Relaxed structures from a DFT study of C on In's site at the coherent twin boundary on (111) in InP (F-43m); a rotation twin

They can include metastable forms, forms that only their symmetry keeps from distorting, and reference structures, such as a clean host or a free molecule. Many lattices were held, and may come from another functional. Learned potentials proposed many of the starting structures, and made any amorphous part.

A periodic cell with the fault and a point defect at one site (1 C, 119 In and 120 P atoms, charge +1), relaxed in r2SCAN:
240
Lattice="12.6145 -7.283 0 0 14.566 0 0 0 34.3467" pbc="T T T"
In 6.327 -3.646 0.003
In 8.427 -0.01 0.004
In 10.502 3.636 0.004
In 0.008 7.3 0.003
In 4.208 7.3 0.004
In 8.402 7.273 0.004
In 10.555 -3.663 0.067
In 6.273 3.619 0.067
In 2.107 10.969 0.067
P 6.339 -3.658 2.584
P 4.224 -0.007 2.577
P 8.443 -0.013 2.584
P 10.49 3.626 2.585
P 2.107 3.659 2.577
P 0.004 7.316 2.584
P 4.212 7.316 2.585
P 8.387 7.269 2.585
P 12.605 7.276 2.577
P 10.6 -3.689 2.677
P 6.229 3.595 2.677
P 2.106 11.021 2.678
In 6.335 -1.226 3.405
In 2.108 6.097 3.405
In 10.494 6.057 3.407
In 8.443 -4.871 3.452
In 10.546 -1.23 3.451
In 2.107 -1.082 3.532
In 0.118 2.363 3.532
In 4.097 2.364 3.532
In 8.385 2.412 3.452
In 6.284 6.054 3.451
In 0.005 9.745 3.452
In 4.209 9.746 3.451
P 8.513 -4.9 6.027
P 10.605 -1.275 6.027
P 6.348 -1.235 5.977
P 8.313 2.383 6.027
P 6.221 6.007 6.027
P 10.478 6.048 5.978
P 2.106 6.114 5.977
P 0.014 9.821 6.028
P 4.199 9.822 6.026
P 2.105 -0.665 6.192
P 0.476 2.156 6.191
P 3.734 2.156 6.193
C 2.106 1.216 6.844
In 10.662 -6.132 6.888
In 8.457 -2.451 6.864
In 4.191 -2.268 6.887
In 6.165 1.15 6.887
In 10.516 1.215 6.859
In 0.132 4.763 6.887
In 4.079 4.764 6.887
In 8.369 4.831 6.864
In 2.107 8.549 6.864
In 6.311 8.499 6.859
In 0.021 12.298 6.888
P 2.104 1.214 8.858
P 4.217 -2.421 9.443
P 8.411 -2.428 9.438
P 6.309 1.202 9.443
P 10.513 1.214 9.432
P 0.011 4.863 9.443
P 4.195 4.864 9.443
P 8.41 4.856 9.439
P 12.604 4.861 9.444
P 2.103 8.499 9.438
P 6.308 8.498 9.432
P 10.512 8.484 9.443
In 2.103 -1.156 10.137
In 0.05 2.399 10.136
In 4.157 2.4 10.136
In 8.406 -4.852 10.295
In 6.316 -1.218 10.318
In 10.508 -1.212 10.295
In 8.414 2.431 10.295
In 2.103 6.08 10.319
In 6.312 6.072 10.295
In 10.504 6.065 10.319
In 0.001 9.706 10.295
In 4.205 9.707 10.295
P 2.1 -1.159 12.739
P 0.046 2.401 12.738
P 4.156 2.401 12.739
P 6.31 -1.216 12.879
P 10.522 -1.216 12.86
P 8.399 2.418 12.86
P 12.608 2.439 12.86
P 2.1 6.075 12.879
P 6.293 6.067 12.861
P 10.506 6.067 12.88
P 4.206 9.722 12.86
P 8.415 9.701 12.86
In 10.551 -3.666 13.663
In 6.315 -3.646 13.732
In 0.009 0.006 13.694
In 4.192 0.006 13.693
In 8.416 -0.007 13.733
In 2.1 3.63 13.693
In 6.264 3.618 13.663
In 10.499 3.637 13.733
In -0.001 7.294 13.732
In 4.201 7.295 13.733
In 8.399 7.275 13.732
In 2.099 10.972 13.663
P 10.529 -3.654 16.248
P 6.283 3.629 16.248
P 2.098 10.948 16.248
P 0.002 0.003 16.268
P 4.194 0.003 16.267
P 8.409 -0.003 16.301
P 12.611 0.005 16.3
P 2.098 3.634 16.267
P 10.503 3.639 16.301
P 4.2 7.287 16.301
P 8.402 7.28 16.301
P 6.308 10.922 16.3
In 10.513 -6.071 17.145
In 4.2 -2.422 17.145
In 8.426 -2.44 17.14
In 6.297 1.212 17.145
In 8.385 4.843 17.14
In 0 4.851 17.144
In 4.196 4.85 17.145
In 12.612 4.86 17.145
In 2.098 8.52 17.14
In 2.098 1.213 17.151
In 10.508 1.213 17.168
In 6.303 8.496 17.168
P 8.414 -2.434 19.719
P 12.612 -2.431 19.721
P 2.098 1.213 19.725
P 6.299 1.213 19.721
P 10.508 1.213 19.74
P 8.396 4.849 19.719
P 4.198 4.851 19.721
P 12.611 4.857 19.722
P 2.097 8.506 19.719
P 6.303 8.496 19.739
P 10.511 8.496 19.722
P 4.199 12.14 19.721
In 12.611 -4.857 20.593
In 6.307 -1.218 20.58
In 10.51 -1.218 20.593
In 4.198 2.426 20.593
In 8.401 2.425 20.593
In 12.61 2.432 20.593
In 2.098 6.074 20.58
In 6.299 6.065 20.593
In 10.502 6.065 20.58
In 4.199 9.714 20.593
In 8.409 9.708 20.593
In 2.098 13.353 20.593
P 12.613 -4.857 23.17
P 2.1 -1.213 23.17
P 6.306 -1.216 23.159
P 10.51 -1.216 23.17
P 4.2 2.425 23.17
P 8.405 2.425 23.17
P 12.611 2.428 23.17
P 2.099 6.07 23.16
P 6.302 6.067 23.17
P 10.507 6.067 23.16
P 4.201 9.711 23.17
P 8.408 9.708 23.17
In 6.305 -3.641 24.033
In 10.51 -3.644 24.034
In 4.205 -0.003 24.036
In 8.406 -0.003 24.034
In 2.099 3.644 24.036
In 6.303 3.639 24.034
In 10.507 3.642 24.034
In -0.001 7.282 24.034
In 4.199 7.282 24.035
In 8.407 7.279 24.034
In 12.608 7.28 24.034
In 2.099 10.925 24.034
P 6.307 -3.641 26.621
P 10.513 -3.643 26.619
P 4.209 -0.003 26.625
P 8.408 -0.002 26.622
P 2.102 3.645 26.625
P 6.306 3.64 26.619
P 10.512 3.642 26.622
P 0.001 7.281 26.621
P 4.203 7.281 26.622
P 8.411 7.281 26.622
P 12.611 7.28 26.624
P 2.102 10.925 26.619
In 8.411 -4.855 27.476
In 2.102 -1.215 27.478
In 6.311 -1.217 27.491
In 10.512 -1.216 27.476
In 0 2.427 27.478
In 4.205 2.427 27.478
In 8.409 2.428 27.476
In 2.102 6.072 27.491
In 6.307 6.067 27.477
In 10.509 6.066 27.491
In 0.001 9.71 27.476
In 4.204 9.71 27.476
P 8.414 -4.856 30.057
P 2.105 -1.217 30.06
P 6.319 -1.219 30.078
P 10.516 -1.216 30.057
P 0.001 2.429 30.061
P 4.21 2.428 30.061
P 8.41 2.428 30.058
P 2.105 6.079 30.078
P 6.309 6.067 30.058
P 10.506 6.064 30.077
P 0.004 9.712 30.057
P 4.207 9.712 30.058
In 10.513 -6.069 30.921
In 4.208 -2.43 30.921
In 8.426 -2.436 30.936
In 2.105 1.213 30.907
In 6.312 1.215 30.921
In 10.515 1.213 30.906
In 8.399 4.847 30.936
In 0.001 4.856 30.921
In 4.21 4.856 30.921
In 2.106 8.513 30.936
In 6.31 8.497 30.907
In 0.003 12.136 30.921
P 4.215 -2.431 33.508
P 8.45 -2.448 33.527
P 2.107 1.214 33.49
P 6.318 1.21 33.508
P 10.517 1.214 33.486
P 8.379 4.835 33.527
P 0.004 4.863 33.508
P 4.209 4.863 33.508
P 12.612 4.851 33.508
P 2.108 8.538 33.527
P 6.312 8.497 33.486
P 10.51 8.493 33.508
In 0.005 0 34.337
In 4.209 0 34.337
In 2.106 3.642 34.337

A periodic cell with the fault and a point defect at one site (1 C, 119 In and 120 P atoms, charge +1), relaxed in r2SCAN:
240
Lattice="12.6145 -7.283 0 0 14.566 0 0 0 34.3467" pbc="T T T"
In 6.352 -3.637 0.003
In 4.232 0.013 0.03
In 8.449 -0.002 0.013
In 2.134 3.646 0.031
In 0.034 7.307 0.002
In 4.229 7.305 0.014
In 10.592 -3.649 0.069
In 2.143 10.985 0.069
P 0 14.557 2.55
P 6.362 -3.643 2.583
P 8.457 -0.016 2.597
P 4.244 0.055 2.619
P 2.178 3.634 2.619
P 10.558 3.638 2.553
P 6.375 3.671 2.566
P 0.034 7.316 2.582
P 4.223 7.319 2.598
P 8.438 7.31 2.553
P 10.656 -3.679 2.683
P 2.15 11.054 2.683
In 8.481 -4.84 3.427
In 6.33 -1.216 3.423
In 8.459 2.43 3.416
In 2.12 6.076 3.424
In 6.342 6.097 3.416
In 10.51 6.059 3.39
In 0.057 9.749 3.427
In 10.573 -1.22 3.454
In 2.109 -1.04 3.534
In 0.162 2.333 3.535
In 4.313 2.48 3.539
In 4.238 9.753 3.454
P 8.484 -4.833 6.006
P 10.636 -1.307 6.034
P 6.325 -1.178 5.997
P 8.484 2.404 5.989
P 2.15 6.052 5.997
P 6.332 6.132 5.989
P 10.496 6.05 5.967
P 0.064 9.749 6.006
P 4.194 9.851 6.035
P 4.09 2.352 6.054
P 1.958 -0.719 6.262
P 0.364 2.041 6.261
In 6.28 1.298 6.754
In 4.272 4.776 6.754
In 8.39 4.834 6.844
In 8.438 -2.402 6.863
In 4.181 -2.247 6.943
In 10.587 1.174 6.854
In 0.153 4.73 6.943
In 12.559 4.88 6.906
In 10.514 8.422 6.906
In 2.147 8.494 6.864
In 6.319 8.568 6.853
C 1.469 0.839 7.107
P 1.864 1.067 8.874
P 8.389 -2.445 9.441
P 6.295 1.172 9.358
P 10.483 1.183 9.431
P 8.381 4.829 9.425
P 4.171 4.852 9.358
P 2.085 8.473 9.442
P 6.274 8.472 9.43
P 12.606 -2.442 9.487
P 12.549 4.799 9.459
P 10.439 8.453 9.459
P 4.197 12.124 9.487
In 4.213 2.423 10.121
In 12.572 -4.899 10.193
In 2.052 13.324 10.192
In 6.305 -1.215 10.314
In 10.48 -1.232 10.31
In 8.376 2.404 10.285
In 12.586 2.365 10.315
In 6.279 6.038 10.285
In 10.467 6.032 10.333
In 2.109 6.053 10.315
In 4.182 9.678 10.31
In 8.35 9.703 10.315
P 4.133 2.378 12.72
P 2.074 -1.194 12.777
P 0.011 2.379 12.778
P 6.297 -1.227 12.876
P 10.504 -1.235 12.874
P 8.382 2.398 12.853
P 12.592 2.41 12.877
P 6.276 6.046 12.853
P 10.483 6.043 12.891
P 2.094 6.054 12.877
P 4.191 9.701 12.874
P 8.392 9.687 12.876
In 10.522 -3.678 13.69
In 4.178 -0.015 13.691
In 8.4 -0.022 13.741
In 12.604 -0.018 13.74
In 2.083 3.613 13.692
In 6.25 3.6 13.659
In 10.48 3.612 13.737
In 4.19 7.273 13.741
In 8.377 7.257 13.737
In 12.596 7.263 13.717
In 2.083 10.937 13.69
In 6.295 10.911 13.74
P 6.272 3.612 16.245
P 10.517 -3.669 16.268
P 4.187 -0.01 16.266
P 8.402 -0.017 16.307
P 12.607 -0.015 16.307
P 2.093 3.617 16.266
P 10.494 3.621 16.304
P 4.195 7.271 16.307
P 8.391 7.264 16.304
P 12.606 7.268 16.286
P 2.09 10.928 16.268
P 6.299 10.912 16.307
In 6.29 1.197 17.148
In 4.19 4.834 17.147
In 8.376 4.827 17.141
In 8.415 -2.451 17.152
In 12.611 -2.45 17.151
In 2.092 1.199 17.155
In 10.504 1.196 17.173
In 12.601 4.842 17.156
In 2.094 8.499 17.152
In 6.296 8.485 17.173
In 10.502 8.477 17.156
In 4.192 12.132 17.15
P 8.413 -2.441 19.727
P 2.099 1.203 19.728
P 6.3 1.204 19.723
P 10.509 1.203 19.743
P 0 4.841 19.725
P 4.2 4.841 19.722
P 8.395 4.838 19.719
P 12.61 4.846 19.73
P 2.1 8.494 19.727
P 6.304 8.487 19.743
P 10.509 8.485 19.73
P 4.2 12.133 19.725
In 12.613 -4.867 20.596
In 6.308 -1.224 20.587
In 10.514 -1.227 20.597
In 4.2 2.417 20.596
In 8.403 2.415 20.595
In 12.613 2.42 20.599
In 2.101 6.062 20.586
In 6.3 6.056 20.595
In 10.501 6.054 20.586
In 4.201 9.706 20.597
In 8.409 9.7 20.599
In 2.099 13.343 20.595
P 2.108 -1.218 23.17
P 6.312 -1.219 23.164
P 10.518 -1.221 23.171
P 0.006 2.423 23.171
P 4.208 2.422 23.171
P 8.412 2.421 23.17
P 2.107 6.065 23.163
P 6.309 6.063 23.17
P 10.513 6.062 23.164
P 0.004 9.706 23.173
P 4.209 9.708 23.172
P 8.414 9.705 23.174
In 6.312 -3.644 24.037
In 10.518 -3.647 24.038
In 4.213 -0.005 24.039
In 8.414 -0.008 24.036
In 2.108 3.641 24.039
In 6.311 3.636 24.036
In 10.515 3.636 24.036
In 0.007 7.277 24.037
In 4.207 7.279 24.036
In 8.413 7.277 24.036
In 2.107 10.921 24.038
In 0.003 14.56 24.032
P 6.319 -3.64 26.623
P 10.527 -3.644 26.621
P 0.016 0.001 26.617
P 4.226 0 26.626
P 8.424 -0.004 26.622
P 2.119 3.649 26.625
P 6.321 3.641 26.619
P 10.525 3.641 26.621
P 0.013 7.281 26.622
P 4.215 7.285 26.622
P 8.423 7.282 26.621
P 2.115 10.926 26.621
In 8.423 -4.854 27.477
In 2.12 -1.211 27.477
In 6.327 -1.216 27.494
In 10.527 -1.218 27.481
In 0.018 2.43 27.477
In 4.221 2.429 27.482
In 8.422 2.425 27.476
In 2.116 6.076 27.493
In 6.318 6.07 27.477
In 10.529 6.071 27.476
In 0.015 9.71 27.477
In 4.216 9.713 27.481
P 8.43 -4.85 30.057
P 2.131 -1.206 30.057
P 6.342 -1.217 30.078
P 10.538 -1.214 30.061
P 0.028 2.437 30.057
P 4.233 2.437 30.063
P 8.428 2.429 30.055
P 2.124 6.089 30.078
P 6.324 6.072 30.056
P 10.541 6.078 30.055
P 0.022 9.714 30.057
P 4.225 9.721 30.061
In 10.538 -6.056 30.906
In 4.23 -2.42 30.926
In 8.449 -2.432 30.941
In 2.132 1.223 30.912
In 6.331 1.214 30.928
In 10.532 1.217 30.907
In 0.026 4.861 30.926
In 4.223 4.864 30.928
In 8.435 4.862 30.897
In 2.126 8.521 30.942
In 6.327 8.501 30.907
In 0.031 12.142 30.907
P 10.545 -6.051 33.489
P 4.247 -2.41 33.512
P 8.479 -2.441 33.532
P 2.141 1.228 33.495
P 6.34 1.216 33.513
P 10.539 1.218 33.486
P 0.043 4.87 33.512
P 4.23 4.871 33.513
P 8.444 4.866 33.474
P 6.332 8.506 33.486
P 2.133 8.551 33.533
P 0.039 12.145 33.49
In 0.034 0.012 34.309
In 10.544 3.65 34.323
In 6.345 3.655 34.342
In 8.44 7.294 34.323

A periodic cell with the fault and a point defect at one site (1 C, 119 In and 120 P atoms, charge +1), relaxed in r2SCAN:
240
Lattice="12.6145 -7.283 0 0 14.566 0 0 0 34.3467" pbc="T T T"
In 10.523 -3.656 0.024
In 6.316 -3.642 0.024
In 8.415 -0.008 0.009
In 10.512 3.627 0.024
In 0.014 7.273 0.024
In 4.211 7.273 0.008
In 8.407 7.273 0.024
In 2.106 10.924 0.023
In 0.007 14.558 0.007
P 10.534 -3.664 2.613
P 6.318 -3.631 2.613
P 4.212 -0.026 2.566
P 8.42 -0.01 2.594
P 2.095 3.641 2.566
P 6.33 3.641 2.567
P 10.505 3.62 2.614
P 0.026 7.268 2.614
P 4.211 7.277 2.594
P 8.397 7.268 2.614
P 2.106 10.935 2.613
P 0.004 14.556 2.593
In 4.212 2.419 3.326
In 10.526 -1.226 3.442
In 10.514 6.057 3.442
In 4.213 9.708 3.442
In 2.108 -1.196 3.475
In 6.317 -1.196 3.476
In 0.029 2.404 3.476
In 8.396 2.404 3.476
In 2.133 6.048 3.476
In 6.29 6.049 3.476
In 0.008 9.702 3.459
In 8.417 9.702 3.458
P 4.213 2.42 5.897
P 10.517 -1.22 6.021
P 10.523 6.063 6.022
P 0.009 9.703 6.045
P 4.213 9.699 6.021
P 8.418 9.703 6.044
P 2.118 -1.167 6.075
P 6.307 -1.168 6.075
P 0.059 2.4 6.075
P 8.367 2.4 6.075
P 2.154 6.027 6.075
P 6.273 6.028 6.076
In 10.537 -6.075 6.886
In 8.409 -2.422 6.885
In 10.503 1.209 6.886
In 0.007 4.848 6.865
In 8.419 4.849 6.865
In 2.118 8.473 6.886
In 6.309 8.474 6.886
In 0.019 12.144 6.886
In 4.212 12.129 6.864
In 2.219 1.269 6.965
In 6.207 1.269 6.964
In 4.214 4.722 6.966
P 12.593 -2.418 9.446
P 8.451 4.866 9.445
P 4.214 12.095 9.445
P 10.619 -6.039 9.467
P 8.338 -2.37 9.467
P 10.424 1.243 9.467
P 2.129 8.386 9.467
P 6.3 8.386 9.467
P 0.091 12.196 9.467
P 2.587 1.481 9.631
P 5.844 1.479 9.629
P 4.216 4.301 9.631
In 10.482 -1.2 10.31
In 2.225 -1.12 10.322
In 6.204 -1.121 10.321
C 4.214 2.419 10.293
In 0.154 2.467 10.322
In 8.276 2.467 10.321
In 2.143 5.913 10.32
In 6.286 5.914 10.322
In 10.562 6.084 10.31
In 0.009 9.703 10.288
In 4.214 9.658 10.31
In 8.419 9.703 10.289
P 4.216 2.421 12.281
P 8.421 -4.862 12.857
P 6.33 -1.216 12.871
P 10.524 -1.221 12.875
P 0.01 2.409 12.871
P 8.422 2.409 12.871
P 2.123 6.069 12.87
P 6.308 6.069 12.872
P 10.522 6.062 12.875
P 0.011 9.703 12.856
P 4.216 9.705 12.875
P 2.102 13.351 12.872
In 4.216 0.048 13.566
In 2.162 3.607 13.566
In 6.27 3.606 13.567
In 10.519 -3.648 13.726
In 8.429 -0.012 13.745
In 10.527 3.635 13.726
In 0.008 7.279 13.726
In 4.215 7.285 13.746
In 8.423 7.279 13.727
In 2.111 10.914 13.726
In 6.32 10.914 13.726
In 0.002 14.554 13.745
P 4.215 0.049 16.17
P 2.162 3.607 16.17
P 6.269 3.606 16.17
P 10.53 -3.658 16.292
P 6.323 -3.637 16.291
P 8.422 -0.008 16.307
P 10.515 3.626 16.292
P 0.022 7.275 16.292
P 4.215 7.279 16.308
P 8.408 7.275 16.292
P 2.108 10.929 16.292
P 0.009 14.559 16.307
In 4.215 -2.387 17.093
In 2.124 1.214 17.126
In 6.306 1.213 17.126
In 0.052 4.825 17.093
In 4.215 4.836 17.126
In 8.378 4.825 17.094
In 8.431 -2.437 17.163
In 10.53 1.199 17.163
In 2.116 8.501 17.163
In 6.314 8.501 17.163
In 10.515 8.482 17.163
In 0 12.13 17.163
P 4.215 -2.41 19.679
P 8.424 -2.436 19.731
P 2.118 1.211 19.701
P 6.31 1.211 19.701
P 10.525 1.204 19.732
P 0.031 4.837 19.679
P 4.215 4.842 19.701
P 8.398 4.837 19.679
P 2.113 8.495 19.731
P 6.316 8.496 19.731
P 10.518 8.487 19.731
P 0.005 12.131 19.731
In 8.419 -4.862 20.598
In 2.113 -1.215 20.576
In 6.316 -1.215 20.576
In 10.542 -1.232 20.571
In 0.015 2.42 20.576
In 4.214 2.421 20.585
In 8.413 2.42 20.577
In 2.116 6.059 20.576
In 6.313 6.06 20.576
In 10.501 6.051 20.572
In 0.009 9.705 20.598
In 4.214 9.728 20.571
P 10.529 -1.225 23.149
P 10.512 6.058 23.15
P 4.213 9.715 23.149
P 2.112 -1.218 23.152
P 6.314 -1.218 23.152
P 0.011 2.422 23.152
P 4.213 2.421 23.159
P 8.415 2.422 23.152
P 2.112 6.06 23.152
P 6.314 6.061 23.152
P 0.008 9.705 23.169
P 8.418 9.704 23.169
In 6.314 -3.644 24.028
In 10.523 -3.649 24.029
In 4.213 -0.006 24.029
In 8.422 -0.009 24.016
In 2.111 3.635 24.029
In 6.315 3.635 24.028
In 10.517 3.634 24.029
In 0.011 7.274 24.028
In 4.212 7.282 24.015
In 8.415 7.273 24.029
In 2.111 10.922 24.029
In 0.003 14.558 24.016
P 10.519 -3.648 26.613
P 4.212 -0.008 26.613
P 8.417 -0.007 26.603
P 2.108 3.635 26.613
P 6.315 3.635 26.613
P 10.518 3.635 26.613
P 0.007 7.275 26.613
P 4.212 7.276 26.602
P 8.417 7.275 26.613
P 2.11 10.918 26.613
P 6.314 10.918 26.613
P 0.006 14.559 26.604
In 6.317 -1.221 27.473
In 10.517 -1.22 27.472
In 0.006 2.419 27.473
In 4.212 2.42 27.471
In 8.418 2.418 27.473
In 2.111 6.064 27.472
In 6.313 6.064 27.472
In 10.521 6.063 27.473
In 0.007 9.704 27.474
In 4.212 9.701 27.472
In 8.417 9.704 27.474
In 2.107 13.345 27.472
P 6.315 -1.224 30.054
P 10.513 -1.218 30.053
P 0.003 2.42 30.054
P 4.211 2.42 30.051
P 8.418 2.42 30.054
P 2.107 6.064 30.053
P 6.314 6.064 30.053
P 10.523 6.065 30.053
P 0.006 9.703 30.055
P 4.211 9.697 30.052
P 8.415 9.703 30.056
P 2.106 13.342 30.053
In 8.417 -2.437 30.921
In 2.107 1.205 30.908
In 6.315 1.205 30.909
In 10.52 1.207 30.921
In 4.211 4.849 30.908
In 0.001 4.851 30.907
In 8.42 4.85 30.908
In 2.107 8.491 30.92
In 6.314 8.491 30.921
In 10.516 8.49 30.921
In 0.005 12.128 30.92
In 4.211 12.125 30.906
P 8.421 -2.438 33.506
P 12.61 -2.431 33.49
P 2.107 1.205 33.49
P 6.314 1.205 33.491
P 10.523 1.202 33.507
P 4.21 4.848 33.49
P 8.424 4.853 33.49
P 2.108 8.494 33.506
P 6.312 8.495 33.506
P 10.512 8.485 33.507
P 0 12.127 33.506
P 4.21 12.118 33.489
In 4.211 -0.02 34.331
In 2.099 3.639 34.331
In 6.323 3.639 34.332

A periodic cell with the fault and a point defect at one site (1 C, 119 In and 120 P atoms, charge +1), relaxed in r2SCAN:
240
Lattice="12.6145 -7.283 0 0 14.566 0 0 0 34.3467" pbc="T T T"
In 10.542 -3.66 0.017
In 6.31 -3.613 0.017
In 10.487 3.622 0.017
In 0.029 7.266 0.017
In 8.384 7.265 0.017
In 2.104 10.954 0.017
In 4.207 0.131 0.105
In 2.22 3.572 0.103
In 6.194 3.573 0.104
P 10.611 -3.687 2.593
P 6.302 -3.541 2.592
P 8.441 -0.018 2.559
P 10.421 3.596 2.592
P 0.088 7.222 2.593
P 8.327 7.221 2.593
P 4.208 7.313 2.559
P 12.59 7.265 2.558
P 2.116 11.027 2.593
P 4.21 0.544 2.769
P 2.58 3.366 2.768
P 5.839 3.367 2.769
In 8.414 -4.857 3.427
In 10.556 -1.239 3.422
In 0.15 2.378 3.45
C 4.212 2.426 3.437
In 2.219 5.965 3.45
In 10.475 6.045 3.421
In 0.004 9.71 3.427
In 4.209 9.755 3.422
In 2.137 -1.066 3.45
In 6.281 -1.068 3.45
In 8.269 2.377 3.451
In 6.196 5.967 3.452
P 4.21 2.426 5.425
P 8.415 -4.857 5.994
P 6.308 -1.221 5.998
P 10.517 -1.216 5.987
P 0.001 2.434 5.998
P 8.419 2.434 5.999
P 2.098 6.068 5.998
P 6.32 6.068 5.999
P 10.516 6.067 5.987
P 0.004 9.71 5.994
P 4.209 9.711 5.988
P 2.111 13.344 5.998
In 2.152 1.238 6.705
In 6.267 1.24 6.704
In 4.209 4.802 6.704
In 8.424 -2.429 6.861
In 12.611 -2.425 6.865
In 10.522 1.204 6.86
In 8.422 4.859 6.865
In 12.609 4.854 6.861
In 2.112 8.505 6.861
In 6.307 8.505 6.861
In 10.512 8.487 6.86
In 4.21 12.129 6.864
P 2.152 1.238 9.315
P 6.27 1.239 9.315
P 4.21 4.805 9.315
P 10.524 -6.069 9.432
P 8.411 -2.425 9.432
P 10.512 1.214 9.432
P 0.001 4.856 9.431
P 8.42 4.857 9.431
P 2.109 8.491 9.432
P 6.311 8.491 9.433
P 0.01 12.141 9.433
P 4.21 12.133 9.431
In 2.115 -1.183 10.249
In 6.305 -1.182 10.247
In 0.037 2.417 10.249
In 8.384 2.418 10.248
In 2.131 6.046 10.248
In 6.289 6.046 10.248
In 8.415 -4.857 10.295
In 10.514 -1.213 10.298
In 4.211 2.428 10.295
In 10.521 6.07 10.299
In 0.005 9.71 10.295
In 4.21 9.706 10.298
P 2.108 -1.2 12.829
P 6.314 -1.199 12.828
P 0.02 2.417 12.829
P 8.403 2.418 12.828
P 2.122 6.061 12.828
P 6.3 6.06 12.828
P 8.416 -4.857 12.863
P 10.521 -1.217 12.865
P 4.211 2.426 12.857
P 10.516 6.066 12.866
P 0.006 9.709 12.863
P 4.211 9.713 12.865
In 10.53 -3.652 13.711
In 6.314 -3.628 13.709
In 0.008 -0.001 13.721
In 4.211 -0.004 13.716
In 8.414 0 13.719
In 2.106 3.642 13.716
In 6.316 3.641 13.717
In 10.506 3.631 13.711
In 0.019 7.275 13.711
In 4.211 7.279 13.719
In 8.402 7.274 13.711
In 2.107 10.938 13.711
P 6.313 -3.637 16.287
P 10.524 -3.647 16.288
P 0.007 -0.003 16.295
P 4.211 -0.002 16.292
P 8.415 -0.002 16.293
P 2.109 3.639 16.292
P 6.313 3.639 16.292
P 10.512 3.636 16.289
P 0.011 7.277 16.289
P 4.211 7.28 16.294
P 8.41 7.277 16.289
P 2.109 10.928 16.289
In 4.211 -2.429 17.162
In 8.419 -2.432 17.153
In 2.109 1.211 17.159
In 6.313 1.211 17.159
In 10.521 1.209 17.154
In 0.007 4.851 17.162
In 4.211 4.852 17.159
In 8.414 4.852 17.162
In 2.108 8.498 17.154
In 6.312 8.499 17.153
In 10.515 8.492 17.154
In 0.002 12.133 17.155
P 4.21 -2.431 19.74
P 8.416 -2.432 19.733
P 2.108 1.21 19.737
P 6.312 1.21 19.737
P 10.518 1.209 19.733
P 0.006 4.85 19.74
P 4.21 4.851 19.737
P 8.413 4.851 19.74
P 2.107 8.494 19.733
P 6.312 8.495 19.733
P 10.515 8.492 19.733
P 0.004 12.134 19.734
In 8.415 -4.859 20.598
In 6.315 -1.217 20.599
In 10.516 -1.218 20.598
In 0.004 2.421 20.6
In 4.21 2.424 20.601
In 8.416 2.421 20.599
In 2.109 6.067 20.6
In 6.31 6.068 20.599
In 10.517 6.065 20.598
In 0.005 9.706 20.599
In 4.209 9.705 20.598
In 2.105 13.348 20.6
P 6.314 -1.216 23.18
P 10.515 -1.218 23.178
P 0.003 2.42 23.18
P 4.208 2.423 23.181
P 8.413 2.419 23.18
P 2.109 6.067 23.181
P 6.307 6.068 23.18
P 10.516 6.065 23.178
P 0.003 9.707 23.179
P 4.208 9.705 23.178
P 8.413 9.706 23.178
P 2.102 13.35 23.181
In 10.516 -3.645 24.04
In 4.207 -0.007 24.041
In 2.104 3.638 24.041
In 6.312 3.638 24.04
In 10.513 3.638 24.04
In 0.003 7.277 24.04
In 8.413 7.277 24.04
In 2.106 10.921 24.04
In 6.309 10.921 24.04
In 8.416 -0.006 24.055
In 4.208 7.283 24.056
In -0.001 14.56 24.056
P 10.516 -3.646 26.629
P 4.206 -0.007 26.631
P 8.421 -0.01 26.649
P 2.102 3.639 26.631
P 6.312 3.638 26.63
P 10.512 3.637 26.629
P 0.003 7.277 26.629
P 4.207 7.29 26.65
P 8.411 7.277 26.629
P 12.607 7.273 26.649
P 2.105 10.922 26.629
P 6.309 10.922 26.628
In 6.309 -1.22 27.49
In 10.529 -1.227 27.505
In 0.001 2.424 27.49
In 4.207 2.423 27.476
In 8.413 2.424 27.49
In 2.103 6.066 27.49
In 6.311 6.065 27.49
In 10.499 6.056 27.506
In 0.002 9.706 27.478
In 4.207 9.724 27.506
In 8.412 9.706 27.477
In 2.105 13.346 27.49
P 12.609 -4.863 30.077
P 6.315 -1.221 30.077
P 10.55 -1.239 30.096
P 4.206 2.424 30.059
P 8.417 2.42 30.077
P 10.476 6.044 30.097
P 2.104 6.073 30.077
P 6.308 6.072 30.076
P 0.001 9.706 30.057
P 4.206 9.749 30.096
P 8.411 9.707 30.057
P 2.097 13.344 30.077
In 8.426 -2.436 30.919
In 2.104 1.21 30.907
In 6.309 1.21 30.907
In 10.525 1.199 30.919
In 12.6 4.846 30.919
In 4.207 4.851 30.907
In 2.108 8.509 30.92
In 6.305 8.508 30.918
In 10.502 8.482 30.92
In 4.206 -2.386 30.984
In 0.042 4.829 30.983
In 8.371 4.829 30.985
P 8.437 -2.444 33.501
P 2.09 1.203 33.495
P 6.324 1.203 33.495
P 10.539 1.196 33.5
P 12.591 4.839 33.5
P 4.206 4.87 33.495
P 2.105 8.524 33.501
P 6.308 8.523 33.5
P 10.489 8.479 33.501
P 4.207 -2.332 33.595
P 0.086 4.805 33.594
P 8.327 4.804 33.595
In 8.433 -0.015 34.332
In 4.207 7.305 34.331
In 12.595 7.268 34.331
